Relaxed structures from a DFT study of Pd on Cu's site at the extrinsic stacking fault on (111) in Cu (Fm-3m)

They can include metastable forms and reference structures, such as a clean host or a free molecule. Learned potentials proposed many of the starting structures, and made any amorphous part.

A guest at one site (Cu155Pd), relaxed in r2SCAN:
156
Lattice="7.5852 -4.3793 0 0 8.7586 0 0 0 26.8477" pbc="T T T"
Cu 5.057 -2.92 2.054
Cu 1.264 -0.73 2.055
Cu 3.792 -0.73 2.055
Cu 6.321 -0.73 2.055
Cu 0 1.46 2.055
Cu 2.528 1.46 2.055
Cu 5.057 1.46 2.055
Cu 1.264 3.649 2.055
Cu 3.793 3.649 2.055
Cu 6.321 3.65 2.055
Cu 0 5.839 2.054
Cu 2.528 5.839 2.055
Cu 6.321 -3.649 4.116
Cu 2.528 -1.46 4.116
Cu 5.056 -1.46 4.116
Cu 1.264 0.73 4.115
Cu 3.792 0.73 4.115
Cu 6.321 0.731 4.116
Cu 0 2.92 4.116
Cu 2.528 2.919 4.115
Cu 5.057 2.92 4.116
Cu 1.264 5.109 4.116
Cu 3.793 5.109 4.116
Cu 0.001 7.299 4.116
Cu 6.32 -2.188 6.178
Cu 0 0 6.177
Cu 2.528 0 6.176
Cu 5.057 0 6.177
Cu 7.583 0.001 6.178
Cu 1.264 2.19 6.176
Cu 3.793 2.19 6.176
Cu 6.322 2.191 6.178
Cu 2.528 4.379 6.177
Cu 5.059 4.38 6.178
Cu 1.265 6.567 6.178
Cu 3.792 6.567 6.178
Cu 5.057 -2.92 8.239
Cu 7.581 -2.918 8.235
Cu 3.793 -0.735 8.235
Cu 6.32 -0.729 8.242
Cu 2.528 1.46 8.235
Cu 5.061 1.462 8.235
Cu 6.322 3.65 8.242
Cu 1.26 3.652 8.235
Cu 3.796 3.652 8.235
Cu 0 5.839 8.239
Cu 2.528 5.838 8.242
Cu 1.264 8.024 8.235
Cu 2.528 -1.458 10.314
Cu 5.062 -1.464 10.309
Cu 1.246 0.719 10.278
Cu 3.811 0.719 10.278
Cu 6.327 0.727 10.309
Cu 0.002 2.919 10.314
Cu 2.528 2.941 10.278
Cu 5.055 2.919 10.314
Cu 7.58 2.916 10.309
Cu 1.263 5.116 10.309
Cu 3.793 5.116 10.309
Cu 6.315 5.107 10.309
Cu 5.057 -2.92 12.387
Cu 7.548 -2.92 12.387
Cu 3.811 -0.762 12.387
Cu 6.321 -0.73 12.387
Pd 2.528 1.46 12.387
Cu 5.094 1.46 12.387
Cu 6.321 3.649 12.387
Cu 1.245 3.682 12.387
Cu 3.811 3.682 12.387
Cu 0 5.839 12.387
Cu 2.528 5.839 12.387
Cu 1.245 7.996 12.387
Cu 6.315 -2.187 14.464
Cu 0.002 0.001 14.459
Cu 2.528 -0.022 14.495
Cu 5.055 0.001 14.459
Cu 7.58 0.004 14.464
Cu 1.246 2.2 14.495
Cu 3.811 2.2 14.495
Cu 6.327 2.192 14.464
Cu 2.528 4.377 14.459
Cu 5.062 4.383 14.464
Cu 1.263 6.563 14.464
Cu 3.793 6.563 14.464
Cu 5.057 -2.92 16.534
Cu 7.581 -2.921 16.538
Cu 3.796 -0.733 16.538
Cu 6.322 -0.73 16.531
Cu 2.528 1.46 16.539
Cu 5.061 1.458 16.538
Cu 6.32 3.649 16.531
Cu 1.264 3.654 16.538
Cu 3.793 3.654 16.538
Cu 0 5.839 16.534
Cu 2.528 5.84 16.531
Cu 1.26 8.026 16.538
Cu 2.528 -1.46 18.596
Cu 5.059 -1.46 18.595
Cu 1.264 0.73 18.597
Cu 3.793 0.73 18.597
Cu 6.322 0.729 18.595
Cu 0 2.919 18.596
Cu 2.528 2.92 18.597
Cu 5.057 2.919 18.596
Cu 7.583 2.919 18.595
Cu 1.265 5.111 18.595
Cu 3.792 5.111 18.595
Cu 6.32 5.108 18.595
Cu 3.793 -2.189 20.657
Cu 6.321 -2.19 20.657
Cu 0 0 20.657
Cu 2.528 0 20.658
Cu 5.057 0 20.657
Cu 1.264 2.19 20.658
Cu 3.792 2.19 20.658
Cu 6.321 2.189 20.657
Cu 0.001 4.379 20.657
Cu 2.528 4.379 20.657
Cu 5.056 4.379 20.657
Cu 1.264 6.57 20.657
Cu 5.057 -2.92 22.719
Cu 1.264 -0.73 22.718
Cu 3.793 -0.73 22.718
Cu 6.321 -0.73 22.718
Cu 0 1.46 22.718
Cu 2.528 1.46 22.718
Cu 5.057 1.46 22.718
Cu 1.264 3.649 22.718
Cu 3.792 3.649 22.718
Cu 6.321 3.649 22.718
Cu 0 5.839 22.719
Cu 2.528 5.839 22.718
Cu 6.321 -3.649 24.78
Cu 2.528 -1.46 24.78
Cu 5.057 -1.46 24.78
Cu 1.264 0.73 24.78
Cu 3.793 0.73 24.78
Cu 6.321 0.73 24.78
Cu 0 2.92 24.78
Cu 2.528 2.919 24.78
Cu 5.057 2.92 24.78
Cu 1.264 5.109 24.78
Cu 3.793 5.109 24.78
Cu 0 7.299 24.78
Cu 3.793 -2.189 26.841
Cu 6.321 -2.19 26.841
Cu 0 0 26.841
Cu 2.528 0 26.841
Cu 5.057 0 26.841
Cu 1.264 2.19 26.841
Cu 3.793 2.19 26.841
Cu 6.321 2.19 26.841
Cu 0 4.379 26.841
Cu 2.528 4.379 26.841
Cu 5.057 4.379 26.841
Cu 1.264 6.569 26.841

A guest at one site (Cu155Pd), relaxed in r2SCAN:
156
Lattice="7.5852 -4.3793 0 0 8.7586 0 0 0 26.8477" pbc="T T T"
Cu 5.056 -2.919 2.053
Cu 1.264 -0.73 2.05
Cu 3.792 -0.73 2.052
Cu 6.32 -0.729 2.053
Cu 0 1.46 2.05
Cu 2.529 1.46 2.05
Cu 5.058 1.46 2.053
Cu 1.264 3.649 2.052
Cu 6.321 3.65 2.052
Cu 3.793 3.65 2.053
Cu 0 5.838 2.053
Cu 2.529 5.838 2.053
Cu 6.32 -3.649 4.111
Cu 5.054 -1.458 4.115
Cu 7.584 -1.46 4.111
Cu 1.264 0.73 4.108
Cu 3.793 0.731 4.111
Cu 6.321 0.73 4.119
Cu 2.53 2.92 4.111
Cu 5.059 2.921 4.115
Cu 1.264 5.106 4.115
Cu 3.793 5.109 4.119
Cu 0 7.298 4.111
Cu 2.528 7.298 4.111
Cu 3.788 -2.188 6.181
Cu 6.315 -2.186 6.17
Cu 2.53 -0.001 6.166
Cu 5.053 0.003 6.181
Cu 1.264 2.191 6.166
Cu 3.799 2.193 6.17
Cu 6.325 2.191 6.181
Cu -0.001 4.375 6.181
Cu 2.529 4.375 6.181
Cu 5.06 4.382 6.181
Cu 7.584 4.379 6.166
Cu 1.264 6.562 6.17
Cu 5.049 -2.913 8.241
Cu 7.566 -2.908 8.207
Cu 3.785 -0.725 8.247
Cu 6.312 -0.726 8.241
Cu 2.548 1.471 8.207
Cu 5.064 1.466 8.241
Cu 1.264 3.64 8.247
Cu 3.802 3.653 8.241
Cu 6.329 3.654 8.247
Cu 0.002 5.829 8.241
Cu 2.527 5.829 8.241
Cu 1.264 8.006 8.207
Cu 5.048 -1.454 10.319
Cu 7.558 -1.43 10.319
Pd 1.264 0.73 10.32
Cu 3.832 0.738 10.319
Cu 6.321 0.73 10.319
Cu 2.555 2.95 10.319
Cu 5.066 2.925 10.319
Cu 7.573 2.881 10.319
Cu 1.264 5.099 10.319
Cu 3.793 5.109 10.319
Cu 6.281 5.118 10.319
Cu 2.541 7.26 10.319
Cu 5.049 -2.914 12.396
Cu 7.565 -2.908 12.429
Cu 3.785 -0.726 12.389
Cu 6.312 -0.726 12.396
Cu 2.548 1.471 12.429
Cu 5.064 1.466 12.396
Cu 1.264 3.641 12.389
Cu 3.801 3.653 12.396
Cu 6.328 3.654 12.389
Cu 0.001 5.83 12.396
Cu 2.527 5.83 12.396
Cu 1.264 8.006 12.429
Cu 3.789 -2.188 14.461
Cu 6.316 -2.187 14.47
Cu 2.53 -0.001 14.474
Cu 5.054 0.002 14.461
Cu 1.264 2.191 14.474
Cu 3.798 2.193 14.47
Cu 6.324 2.191 14.461
Cu 0 4.376 14.461
Cu 2.529 4.376 14.461
Cu 5.06 4.381 14.461
Cu 7.584 4.378 14.474
Cu 1.264 6.563 14.47
Cu 5.055 -2.919 16.531
Cu 1.264 -0.73 16.535
Cu 3.794 -0.731 16.533
Cu 6.32 -0.729 16.531
Cu 0 1.46 16.535
Cu 2.529 1.46 16.535
Cu 5.058 1.46 16.531
Cu 6.319 3.648 16.533
Cu 1.264 3.652 16.533
Cu 3.794 3.651 16.531
Cu -0.001 5.838 16.531
Cu 2.529 5.838 16.531
Cu 6.32 -3.65 18.592
Cu 2.529 -1.46 18.592
Cu 5.057 -1.46 18.593
Cu 1.264 0.73 18.594
Cu 3.793 0.73 18.592
Cu 6.321 0.73 18.593
Cu 0 2.92 18.592
Cu 2.529 2.92 18.592
Cu 5.056 2.919 18.593
Cu 1.264 5.11 18.593
Cu 3.793 5.109 18.593
Cu -0.001 7.298 18.592
Cu 3.793 -2.19 20.655
Cu 6.321 -2.19 20.655
Cu 0 0 20.654
Cu 2.529 0 20.654
Cu 5.057 0 20.655
Cu 1.264 2.19 20.654
Cu 3.792 2.189 20.655
Cu 6.321 2.19 20.655
Cu 0 4.379 20.655
Cu 2.528 4.379 20.655
Cu 5.057 4.379 20.655
Cu 1.264 6.569 20.655
Cu 5.057 -2.92 22.715
Cu 1.264 -0.73 22.715
Cu 3.792 -0.73 22.716
Cu 6.321 -0.73 22.715
Cu 0 1.46 22.715
Cu 2.528 1.46 22.715
Cu 5.057 1.46 22.715
Cu 1.264 3.649 22.716
Cu 3.793 3.649 22.715
Cu 6.321 3.649 22.716
Cu 0 5.839 22.715
Cu 2.528 5.839 22.715
Cu 6.321 -3.649 24.777
Cu 2.528 -1.46 24.777
Cu 5.056 -1.46 24.777
Cu 1.264 0.73 24.777
Cu 3.793 0.73 24.777
Cu 6.321 0.73 24.777
Cu 0 2.919 24.777
Cu 2.529 2.919 24.777
Cu 5.057 2.92 24.777
Cu 1.264 5.109 24.777
Cu 3.793 5.109 24.777
Cu 0 7.299 24.777
Cu 3.792 -2.19 26.838
Cu 6.32 -2.189 26.839
Cu 0 0 26.838
Cu 2.528 0 26.838
Cu 5.057 0 26.838
Cu 1.264 2.19 26.838
Cu 3.793 2.19 26.839
Cu 6.321 2.19 26.838
Cu 0 4.379 26.838
Cu 2.529 4.379 26.838
Cu 5.057 4.38 26.838
Cu 1.264 6.568 26.839

A guest at one site (Cu155Pd), relaxed in r2SCAN:
156
Lattice="7.5852 -4.3793 0 0 8.7586 0 0 0 26.8477" pbc="T T T"
Cu 1.265 -0.731 2.048
Cu 3.792 -0.731 2.048
Cu -0.001 1.461 2.048
Cu 2.528 1.46 2.045
Cu 5.057 1.461 2.048
Cu 1.263 3.649 2.048
Cu 3.794 3.649 2.048
Cu 5.057 -2.92 2.055
Cu 6.318 -0.728 2.051
Cu 6.324 3.651 2.051
Cu 0 5.839 2.055
Cu 2.528 5.836 2.051
Cu 6.324 -3.647 4.116
Cu 5.053 -1.458 4.116
Cu 7.579 -1.456 4.106
Cu 1.263 0.729 4.103
Cu 3.794 0.729 4.103
Cu 6.318 0.733 4.116
Cu 2.528 2.921 4.103
Cu 5.063 2.923 4.106
Cu 1.263 5.105 4.116
Cu 3.793 5.105 4.116
Cu 0.004 7.3 4.116
Cu 2.528 7.291 4.106
Cu 2.528 -0.024 6.144
Cu 1.243 2.202 6.144
Cu 3.814 2.202 6.144
Cu 6.314 -2.185 6.178
Cu 0.004 0.003 6.183
Cu 5.052 0.003 6.183
Cu 7.578 0.004 6.178
Cu 6.328 2.194 6.178
Cu 2.528 4.374 6.183
Cu 5.064 4.383 6.178
Cu 1.264 6.56 6.178
Cu 3.792 6.56 6.178
Pd 2.528 1.46 8.245
Cu 5.057 -2.92 8.251
Cu 7.547 -2.919 8.25
Cu 3.811 -0.763 8.25
Cu 6.32 -0.729 8.251
Cu 5.095 1.461 8.25
Cu 1.244 3.682 8.25
Cu 3.812 3.682 8.25
Cu 6.322 3.65 8.251
Cu 0 5.839 8.251
Cu 2.528 5.838 8.251
Cu 1.246 7.995 8.25
Cu 2.528 -1.458 10.324
Cu 5.062 -1.464 10.329
Cu 6.327 0.727 10.329
Cu 0.002 2.919 10.324
Cu 5.055 2.919 10.324
Cu 7.58 2.916 10.329
Cu 1.263 5.115 10.329
Cu 3.793 5.115 10.329
Cu 6.315 5.107 10.329
Cu 1.246 0.719 10.357
Cu 3.811 0.719 10.357
Cu 2.528 2.94 10.357
Cu 5.057 -2.92 12.398
Cu 7.581 -2.918 12.401
Cu 3.793 -0.734 12.401
Cu 6.321 -0.73 12.395
Cu 2.528 1.46 12.4
Cu 5.061 1.461 12.401
Cu 6.321 3.65 12.395
Cu 1.261 3.652 12.401
Cu 3.796 3.652 12.401
Cu 0 5.839 12.398
Cu 2.528 5.839 12.395
Cu 1.263 8.024 12.401
Cu 6.32 -2.188 14.463
Cu 0 0 14.464
Cu 2.528 0 14.464
Cu 5.057 0 14.464
Cu 7.584 0 14.463
Cu 1.264 2.19 14.464
Cu 3.793 2.19 14.464
Cu 6.322 2.191 14.463
Cu 2.528 4.38 14.464
Cu 5.058 4.38 14.463
Cu 1.265 6.567 14.463
Cu 3.792 6.567 14.463
Cu 5.057 -2.92 16.531
Cu 1.264 -0.73 16.529
Cu 3.793 -0.73 16.529
Cu 6.321 -0.73 16.531
Cu 0 1.46 16.529
Cu 2.528 1.46 16.53
Cu 5.057 1.46 16.529
Cu 1.264 3.65 16.529
Cu 3.793 3.65 16.529
Cu 6.321 3.649 16.531
Cu 0 5.839 16.531
Cu 2.528 5.839 16.531
Cu 6.321 -3.649 18.591
Cu 2.528 -1.46 18.591
Cu 5.057 -1.459 18.591
Cu 1.264 0.73 18.589
Cu 3.793 0.73 18.589
Cu 6.321 0.73 18.591
Cu 0 2.919 18.591
Cu 2.528 2.92 18.589
Cu 5.057 2.919 18.591
Cu 1.264 5.109 18.591
Cu 3.792 5.109 18.591
Cu 0 7.299 18.591
Cu 3.793 -2.19 20.652
Cu 6.321 -2.19 20.652
Cu 0 0 20.652
Cu 2.528 0 20.651
Cu 5.056 0 20.652
Cu 1.265 2.189 20.651
Cu 3.792 2.189 20.651
Cu 6.321 2.19 20.652
Cu 0 4.379 20.652
Cu 2.528 4.379 20.652
Cu 5.057 4.379 20.652
Cu 1.264 6.569 20.652
Cu 5.057 -2.92 22.713
Cu 1.264 -0.73 22.713
Cu 3.792 -0.73 22.713
Cu 6.321 -0.73 22.713
Cu 0 1.46 22.713
Cu 2.528 1.46 22.713
Cu 5.057 1.46 22.713
Cu 1.264 3.649 22.713
Cu 3.793 3.649 22.713
Cu 6.321 3.65 22.713
Cu 0 5.839 22.713
Cu 2.528 5.839 22.713
Cu 6.321 -3.649 24.774
Cu 2.528 -1.46 24.775
Cu 5.056 -1.46 24.774
Cu 1.264 0.73 24.774
Cu 3.793 0.73 24.774
Cu 6.321 0.73 24.774
Cu 0 2.92 24.775
Cu 2.528 2.92 24.774
Cu 5.057 2.92 24.775
Cu 1.264 5.109 24.774
Cu 3.793 5.109 24.774
Cu 0 7.299 24.774
Cu 3.793 -2.191 26.837
Cu 6.32 -2.189 26.837
Cu 0 0 26.835
Cu 2.528 0 26.834
Cu 5.056 0 26.835
Cu 1.264 2.19 26.834
Cu 3.793 2.19 26.834
Cu 6.322 2.19 26.837
Cu -0.001 4.38 26.837
Cu 2.528 4.379 26.835
Cu 5.057 4.38 26.837
Cu 1.264 6.568 26.837

A guest at one site (Cu155Pd), relaxed in r2SCAN:
156
Lattice="7.5852 -4.3793 0 0 8.7586 0 0 0 26.8477" pbc="T T T"
Cu 5.057 -2.92 2.059
Cu 7.547 -2.92 2.059
Cu 3.812 -0.763 2.059
Cu 6.321 -0.73 2.059
Pd 2.528 1.46 2.059
Cu 5.095 1.46 2.059
Cu 6.321 3.649 2.059
Cu 1.245 3.682 2.059
Cu 3.812 3.682 2.059
Cu 0 5.839 2.059
Cu 2.528 5.839 2.059
Cu 1.245 7.996 2.059
Cu 2.528 -1.455 4.127
Cu 5.064 -1.464 4.132
Cu 6.328 0.726 4.132
Cu 0.004 2.917 4.127
Cu 5.053 2.917 4.127
Cu 7.578 2.916 4.132
Cu 1.264 5.117 4.132
Cu 3.792 5.117 4.132
Cu 6.314 5.105 4.132
Cu 1.244 0.718 4.163
Cu 3.813 0.718 4.163
Cu 2.528 2.943 4.163
Cu 3.793 -2.186 6.194
Cu 6.324 -2.192 6.194
Cu 2.528 -0.001 6.205
Cu 5.063 -0.003 6.202
Cu 1.263 2.19 6.205
Cu 3.794 2.19 6.205
Cu 6.318 2.187 6.194
Cu 0.004 4.378 6.194
Cu 2.528 4.386 6.202
Cu 5.053 4.378 6.194
Cu 7.579 4.376 6.202
Cu 1.263 6.573 6.194
Cu 5.057 -2.92 8.254
Cu 1.263 -0.73 8.261
Cu 3.794 -0.73 8.261
Cu 6.323 -0.731 8.257
Cu 0 1.459 8.261
Cu 2.528 1.46 8.263
Cu 5.057 1.459 8.261
Cu 6.319 3.648 8.257
Cu 1.265 3.65 8.261
Cu 3.792 3.65 8.261
Cu 0 5.839 8.254
Cu 2.528 5.842 8.257
Cu 6.32 -3.649 10.324
Cu 2.528 -1.46 10.325
Cu 5.057 -1.46 10.324
Cu 1.264 0.73 10.327
Cu 3.793 0.73 10.327
Cu 6.322 0.73 10.324
Cu 0 2.919 10.325
Cu 2.528 2.92 10.327
Cu 5.057 2.919 10.325
Cu 1.264 5.11 10.324
Cu 3.793 5.11 10.324
Cu 0 7.298 10.324
Cu 5.057 -2.92 12.39
Cu 1.264 -0.73 12.391
Cu 3.793 -0.73 12.391
Cu 6.32 -0.73 12.39
Cu 0 1.46 12.391
Cu 2.528 1.46 12.391
Cu 5.057 1.46 12.391
Cu 1.264 3.65 12.391
Cu 3.793 3.65 12.391
Cu 6.321 3.65 12.39
Cu 0 5.839 12.39
Cu 2.528 5.838 12.39
Cu 3.793 -2.19 14.455
Cu 6.321 -2.19 14.455
Cu 0 0 14.456
Cu 2.528 0 14.456
Cu 5.057 0 14.456
Cu 1.264 2.189 14.456
Cu 3.792 2.189 14.456
Cu 6.321 2.19 14.455
Cu 0 4.379 14.455
Cu 2.528 4.379 14.456
Cu 5.057 4.379 14.455
Cu 1.264 6.569 14.455
Cu 5.057 -2.92 16.522
Cu 1.264 -0.73 16.522
Cu 3.792 -0.73 16.522
Cu 6.321 -0.73 16.522
Cu 0 1.46 16.522
Cu 2.528 1.46 16.523
Cu 5.057 1.46 16.522
Cu 1.264 3.649 16.522
Cu 3.793 3.649 16.522
Cu 6.321 3.649 16.522
Cu 0 5.839 16.522
Cu 2.528 5.839 16.522
Cu 6.321 -3.649 18.582
Cu 2.528 -1.46 18.583
Cu 5.057 -1.46 18.582
Cu 1.264 0.73 18.582
Cu 3.793 0.73 18.582
Cu 6.321 0.73 18.582
Cu 0 2.92 18.583
Cu 2.528 2.92 18.582
Cu 5.057 2.92 18.583
Cu 1.264 5.109 18.582
Cu 3.793 5.109 18.582
Cu 0 7.299 18.582
Cu 3.793 -2.19 20.645
Cu 6.32 -2.19 20.645
Cu 0 0 20.644
Cu 2.528 0 20.642
Cu 5.056 0 20.644
Cu 1.264 2.19 20.642
Cu 3.793 2.19 20.642
Cu 6.322 2.19 20.645
Cu -0.001 4.38 20.645
Cu 2.528 4.379 20.644
Cu 5.057 4.38 20.645
Cu 1.264 6.568 20.645
Cu 5.057 -2.92 22.71
Cu 1.265 -0.731 22.703
Cu 3.792 -0.731 22.703
Cu 6.319 -0.728 22.706
Cu 0 1.461 22.703
Cu 2.528 1.46 22.701
Cu 5.057 1.461 22.703
Cu 1.263 3.649 22.703
Cu 3.794 3.649 22.703
Cu 6.323 3.651 22.706
Cu 0 5.839 22.71
Cu 2.528 5.836 22.706
Cu 6.324 -3.647 24.771
Cu 5.053 -1.458 24.771
Cu 7.579 -1.456 24.763
Cu 1.263 0.729 24.76
Cu 3.794 0.729 24.76
Cu 6.318 0.733 24.771
Cu 2.528 2.921 24.76
Cu 5.063 2.923 24.763
Cu 1.263 5.105 24.771
Cu 3.793 5.105 24.771
Cu 0.004 7.3 24.771
Cu 2.528 7.292 24.763
Cu 6.314 -2.185 26.833
Cu 0.004 0.002 26.838
Cu 2.528 -0.024 26.802
Cu 5.053 0.002 26.838
Cu 7.578 0.004 26.833
Cu 1.244 2.201 26.802
Cu 3.813 2.201 26.802
Cu 6.328 2.194 26.833
Cu 2.528 4.375 26.838
Cu 5.064 4.383 26.833
Cu 1.264 6.561 26.833
Cu 3.792 6.561 26.833

A guest at one site (Cu155Pd), relaxed in r2SCAN:
156
Lattice="7.5852 -4.3793 0 0 8.7586 0 0 0 26.8477" pbc="T T T"
Cu 5.061 -2.922 2.063
Cu 1.285 -0.742 2.1
Cu 3.8 -0.734 2.068
Cu 6.321 -0.722 2.068
Cu 0 1.483 2.1
Cu 2.524 1.457 2.063
Cu 5.049 1.456 2.068
Cu 3.785 3.645 2.068
Cu 6.301 3.638 2.1
Cu 1.264 3.658 2.068
Cu 0 5.844 2.063
Cu 2.536 5.835 2.068
Cu 6.32 -3.649 4.141
Cu 2.535 -1.463 4.138
Cu 5.061 -1.461 4.13
Cu 1.265 0.731 4.141
Cu 3.789 0.727 4.13
Cu 6.32 0.734 4.13
Cu 0 2.927 4.138
Cu 2.525 2.918 4.13
Cu 5.051 2.916 4.138
Cu 1.265 5.113 4.13
Cu 3.796 5.107 4.13
Cu 0 7.297 4.141
Cu 3.795 -2.191 6.195
Cu 6.322 -2.189 6.198
Cu 0 0 6.2
Cu 2.529 -0.001 6.198
Cu 5.057 0 6.191
Cu 1.264 2.191 6.198
Cu 3.79 2.188 6.195
Cu 6.32 2.19 6.198
Cu 0 4.382 6.195
Cu 2.528 4.379 6.191
Cu 5.056 4.378 6.198
Cu 1.265 6.569 6.198
Cu 5.057 -2.92 8.257
Cu 1.264 -0.73 8.258
Cu 3.793 -0.73 8.255
Cu 6.321 -0.729 8.255
Cu 0 1.46 8.258
Cu 2.528 1.46 8.257
Cu 5.056 1.459 8.255
Cu 3.792 3.649 8.255
Cu 6.321 3.649 8.258
Cu 1.265 3.65 8.255
Cu 0 5.839 8.257
Cu 2.529 5.838 8.255
Cu 6.321 -3.649 10.324
Cu 2.529 -1.46 10.322
Cu 5.057 -1.46 10.323
Cu 1.264 0.73 10.324
Cu 3.792 0.73 10.323
Cu 6.321 0.73 10.323
Cu 0 2.92 10.322
Cu 2.528 2.919 10.323
Cu 5.056 2.919 10.322
Cu 1.264 5.109 10.323
Cu 3.793 5.109 10.323
Cu 0 7.299 10.324
Cu 5.056 -2.919 12.388
Cu 1.264 -0.73 12.388
Cu 3.792 -0.73 12.388
Cu 6.321 -0.73 12.388
Cu 0 1.46 12.388
Cu 2.529 1.46 12.388
Cu 5.057 1.46 12.388
Cu 1.264 3.649 12.388
Cu 3.793 3.65 12.388
Cu 6.321 3.649 12.388
Cu 0 5.839 12.388
Cu 2.528 5.839 12.388
Cu 3.792 -2.189 14.453
Cu 6.321 -2.19 14.453
Cu 0 0 14.454
Cu 2.529 0 14.453
Cu 5.057 0 14.453
Cu 1.265 2.19 14.453
Cu 3.793 2.19 14.453
Cu 6.321 2.189 14.453
Cu 0 4.379 14.453
Cu 2.528 4.379 14.453
Cu 5.057 4.38 14.453
Cu 1.264 6.569 14.453
Cu 5.056 -2.919 16.52
Cu 1.264 -0.73 16.519
Cu 3.792 -0.73 16.519
Cu 6.321 -0.73 16.519
Cu 0 1.46 16.519
Cu 2.529 1.46 16.52
Cu 5.057 1.46 16.519
Cu 1.264 3.649 16.519
Cu 3.793 3.65 16.519
Cu 6.321 3.649 16.519
Cu 0 5.839 16.52
Cu 2.528 5.839 16.519
Cu 6.321 -3.649 18.578
Cu 2.528 -1.46 18.579
Cu 5.056 -1.459 18.581
Cu 1.264 0.73 18.578
Cu 3.793 0.73 18.581
Cu 6.321 0.729 18.581
Cu 0 2.919 18.579
Cu 2.529 2.92 18.581
Cu 5.057 2.92 18.579
Cu 1.265 5.108 18.581
Cu 3.792 5.109 18.581
Cu 0 7.299 18.578
Cu 3.79 -2.188 20.643
Cu 6.32 -2.19 20.639
Cu 0 0 20.637
Cu 2.529 0.001 20.639
Cu 5.057 0 20.646
Cu 1.265 2.19 20.639
Cu 3.795 2.191 20.643
Cu 6.322 2.189 20.639
Cu 0 4.376 20.643
Cu 2.528 4.379 20.646
Cu 5.056 4.38 20.639
Cu 1.264 6.568 20.639
Cu 5.051 -2.916 22.698
Cu 1.265 -0.731 22.696
Cu 3.789 -0.727 22.707
Cu 6.32 -0.734 22.707
Cu 0 1.461 22.696
Cu 2.534 1.463 22.698
Cu 5.061 1.461 22.707
Cu 1.265 3.645 22.707
Cu 6.32 3.649 22.696
Cu 3.796 3.652 22.707
Cu 0 5.832 22.698
Cu 2.525 5.84 22.707
Cu 6.301 -3.638 24.738
Cu 1.285 0.742 24.738
Cu 0 7.275 24.738
Cu 2.524 -1.457 24.774
Cu 5.05 -1.456 24.769
Cu 3.8 0.734 24.769
Cu 6.321 0.722 24.769
Cu 0 2.915 24.774
Cu 2.536 2.924 24.769
Cu 5.061 2.922 24.774
Cu 1.264 5.101 24.769
Cu 3.786 5.113 24.769
Cu 3.793 -2.19 26.842
Cu 6.302 -2.157 26.842
Pd 0 0 26.842
Cu 2.567 0 26.842
Cu 5.057 0 26.842
Cu 1.283 2.223 26.842
Cu 3.793 2.19 26.842
Cu 6.302 2.157 26.842
Cu 0 4.379 26.842
Cu 2.528 4.379 26.842
Cu 5.019 4.379 26.842
Cu 1.283 6.536 26.842
